Relaxed structures: Fm-3m Au(111) on Pmn21 Cu2MgSiSe4(010)

14 cells of Au(111) on 2 of Cu2MgSiSe4(010), with [2-31] along [100]; the film is strained by +2.9% and −2.5% in the plane and −0.3% along its normal. The learned potential PET-MAD placed the film on the substrate, for up to three pairs of terminations. DFT then relaxed up to 6 Å on each side of the interface, with the rest of the substrate held and the rest of the film rigid, and the same atoms of each slab alone.

The interface (Au70Cu32Mg16Se64Si16), relaxed in r2SCAN+rVV10:
198
Lattice="0 7.916 0 -12.9898 0 0 0 0 50.4" pbc="T T F"
Se -12.236 1.826 6.795
Se -5.741 1.826 6.795
Se -12.236 6.089 6.796
Se -5.741 6.089 6.796
Cu -10.071 1.979 7.614
Cu -3.576 1.979 7.614
Cu -10.074 5.93 7.618
Cu -3.579 5.93 7.618
Se -8.787 7.913 7.763
Se -2.292 7.913 7.763
Si -12.964 0 7.955
Si -6.469 0 7.955
Mg -12.835 3.958 8.133
Mg -6.34 3.958 8.133
Se -8.974 3.956 8.24
Se -2.479 3.956 8.24
Se -12.277 0.002 10.163
Se -5.782 0.002 10.163
Mg -9.687 7.915 10.188
Mg -3.192 7.915 10.188
Si -9.695 3.958 10.413
Si -3.2 3.958 10.413
Se -11.981 3.958 10.545
Se -5.486 3.958 10.545
Cu -6.499 1.954 11.36
Cu -0.004 1.954 11.36
Cu -6.499 5.962 11.36
Cu -0.004 5.962 11.36
Se -8.885 2.12 11.497
Se -2.39 2.12 11.497
Se -8.885 5.796 11.497
Se -2.39 5.796 11.497
Se -12.132 1.838 13.632
Se -5.637 1.838 13.632
Se -12.132 6.078 13.632
Se -5.637 6.078 13.632
Cu -9.746 2.004 13.769
Cu -3.251 2.004 13.769
Cu -9.746 5.912 13.769
Cu -3.251 5.912 13.769
Se -8.732 0 14.619
Se -2.237 0 14.619
Si -12.933 0 14.75
Si -6.438 0 14.75
Mg -12.912 3.958 14.902
Mg -6.417 3.958 14.902
Se -8.998 3.958 14.957
Se -2.503 3.958 14.957
Se -12.245 0 16.935
Se -5.75 0 16.935
Mg -9.665 0 16.989
Mg -3.17 0 16.989
Si -9.686 3.958 17.142
Si -3.191 3.958 17.142
Se -11.98 3.958 17.272
Se -5.485 3.958 17.272
Cu -6.499 1.954 18.123
Cu -0.004 1.954 18.123
Cu -6.499 5.962 18.123
Cu -0.004 5.962 18.123
Se -8.885 2.12 18.26
Se -2.39 2.12 18.26
Se -8.885 5.796 18.26
Se -2.39 5.796 18.26
Se -12.132 1.838 20.394
Se -5.637 1.838 20.394
Se -12.132 6.078 20.394
Se -5.637 6.078 20.394
Cu -9.746 2.004 20.531
Cu -3.251 2.004 20.531
Cu -9.746 5.912 20.531
Cu -3.251 5.912 20.531
Se -8.732 0 21.382
Se -2.237 0 21.382
Si -12.933 0 21.512
Si -6.438 0 21.512
Mg -12.912 3.958 21.665
Se -8.998 3.958 21.72
Mg -6.417 3.958 21.665
Se -2.503 3.958 21.72
Se -12.245 0 23.697
Se -5.75 0 23.697
Mg -9.665 0 23.752
Mg -3.17 0 23.752
Si -9.686 3.958 23.905
Si -3.191 3.958 23.905
Se -11.98 3.958 24.035
Se -5.485 3.958 24.035
Cu -6.499 1.954 24.886
Cu -0.004 1.954 24.886
Cu -6.499 5.962 24.886
Cu -0.004 5.962 24.886
Se -8.885 2.12 25.023
Se -2.39 2.12 25.023
Se -8.885 5.796 25.023
Se -2.39 5.796 25.023
Se -12.164 1.819 27.173
Se -5.655 1.814 27.179
Se -12.158 6.075 27.167
Se -5.666 6.101 27.181
Cu -9.786 1.969 27.26
Cu -3.279 1.958 27.267
Cu -3.289 5.947 27.263
Cu -9.778 5.985 27.261
Se -8.751 0.022 28.161
Se -2.271 7.906 28.16
Se -9.059 3.975 28.338
Se -2.504 3.955 28.325
Si -12.965 7.9 28.302
Si -6.455 0.003 28.362
Mg -6.477 3.954 28.372
Mg -12.918 3.949 28.455
Mg -9.704 0.168 30.531
Si -3.125 3.941 30.512
Si -9.675 4.017 30.532
Mg -3.262 7.811 30.533
Se -12.243 7.872 30.499
Se -5.816 7.902 30.598
Se -5.415 3.935 30.697
Se -11.951 3.92 30.839
Se -2.278 2.067 31.496
Se -8.798 5.888 31.484
Se -8.713 2.274 31.631
Se -2.241 5.715 31.624
Cu -12.844 1.852 31.901
Cu -6.399 5.774 31.902
Cu -6.213 2.07 32.017
Cu -12.7 5.967 31.99
Au -12.761 7.852 33.891
Au -4.454 1.609 33.997
Au -6.235 3.884 34.005
Au -10.93 5.577 34.025
Au -10.001 0.411 34.121
Au -7.177 0.909 34.136
Au -1.628 2.201 34.106
Au -11.806 2.707 34.114
Au -8.103 6.081 34.097
Au -5.283 6.7 34.056
Au -9.04 3.243 34.151
Au -3.478 4.463 34.152
Au -0.664 4.986 34.201
Au -2.549 7.326 34.162
Au -0.045 1.518 36.436
Au -4.683 3.253 36.447
Au -9.326 4.916 36.426
Au -6.535 5.487 36.437
Au -5.597 0.417 36.489
Au -2.847 1.022 36.459
Au -10.245 2.093 36.491
Au -7.44 2.676 36.457
Au -1.889 3.815 36.48
Au -12.078 4.362 36.481
Au -3.761 6.094 36.496
Au -0.96 6.676 36.473
Au -11.186 7.189 36.472
Au -8.393 7.744 36.467
Au -1.25 0.379 38.813
Au -11.457 0.945 38.813
Au -8.673 1.51 38.813
Au -5.89 2.075 38.813
Au -3.106 2.641 38.813
Au -0.323 3.206 38.813
Au -10.529 3.772 38.813
Au -7.745 4.337 38.813
Au -4.962 4.903 38.813
Au -2.178 5.468 38.813
Au -12.385 6.034 38.813
Au -9.601 6.599 38.813
Au -6.818 7.164 38.813
Au -4.034 7.73 38.813
Au -9.904 0.361 41.174
Au -7.121 0.927 41.174
Au -4.337 1.492 41.174
Au -1.554 2.058 41.174
Au -11.76 2.623 41.174
Au -8.976 3.189 41.174
Au -6.193 3.754 41.174
Au -3.409 4.319 41.174
Au -0.626 4.885 41.174
Au -10.832 5.45 41.174
Au -8.049 6.016 41.174
Au -5.265 6.581 41.174
Au -2.482 7.147 41.174
Au -12.688 7.712 41.174
Au -5.565 0.349 43.593
Au -2.782 0.914 43.593
Au -12.988 1.48 43.593
Au -10.204 2.045 43.593
Au -7.421 2.611 43.593
Au -4.637 3.176 43.593
Au -1.854 3.741 43.593
Au -12.06 4.307 43.593
Au -9.277 4.872 43.593
Au -6.493 5.438 43.593
Au -3.71 6.003 43.593
Au -0.926 6.569 43.593
Au -11.132 7.134 43.593
Au -8.349 7.699 43.593

The strained slab of Fm-3m Au(111) alone (Au70), relaxed in r2SCAN+rVV10:
70
Lattice="0 7.916 0 -12.9898 0 0 0 0 23.04" pbc="T T F"
Au -9.973 0.446 6.814
Au -7.19 1.011 6.814
Au -4.407 1.581 6.814
Au -1.623 2.146 6.814
Au -11.829 2.71 6.815
Au -9.045 3.273 6.814
Au -6.262 3.84 6.814
Au -3.478 4.408 6.814
Au -0.695 4.973 6.815
Au -10.901 5.537 6.814
Au -8.117 6.099 6.814
Au -5.334 6.668 6.814
Au -2.551 7.236 6.814
Au -12.757 7.8 6.814
Au -5.609 0.415 9.184
Au -2.826 0.982 9.184
Au -0.042 1.546 9.184
Au -10.248 2.11 9.184
Au -7.465 2.676 9.184
Au -4.681 3.243 9.184
Au -1.898 3.809 9.184
Au -12.104 4.373 9.184
Au -9.32 4.938 9.184
Au -6.537 5.504 9.184
Au -3.754 6.071 9.184
Au -0.97 6.636 9.184
Au -11.177 7.199 9.184
Au -8.393 7.764 9.184
Au -1.259 0.384 11.526
Au -11.466 0.949 11.526
Au -8.682 1.515 11.526
Au -5.899 2.08 11.526
Au -3.115 2.646 11.526
Au -0.332 3.211 11.526
Au -10.538 3.777 11.526
Au -7.754 4.342 11.526
Au -4.971 4.907 11.526
Au -2.187 5.473 11.526
Au -12.394 6.038 11.526
Au -9.61 6.604 11.526
Au -6.827 7.169 11.526
Au -4.043 7.735 11.526
Au -9.913 0.366 13.887
Au -7.13 0.932 13.887
Au -4.346 1.497 13.887
Au -1.563 2.063 13.887
Au -11.769 2.628 13.887
Au -8.985 3.193 13.887
Au -6.202 3.759 13.887
Au -3.418 4.324 13.887
Au -0.635 4.89 13.887
Au -10.841 5.455 13.887
Au -8.057 6.021 13.887
Au -5.274 6.586 13.887
Au -2.49 7.151 13.887
Au -12.697 7.717 13.887
Au -5.574 0.354 16.306
Au -2.791 0.919 16.306
Au -0.007 1.485 16.306
Au -10.213 2.05 16.306
Au -7.43 2.615 16.306
Au -4.646 3.181 16.306
Au -1.863 3.746 16.306
Au -12.069 4.312 16.306
Au -9.286 4.877 16.306
Au -6.502 5.443 16.306
Au -3.719 6.008 16.306
Au -0.935 6.573 16.306
Au -11.141 7.139 16.306
Au -8.358 7.704 16.306
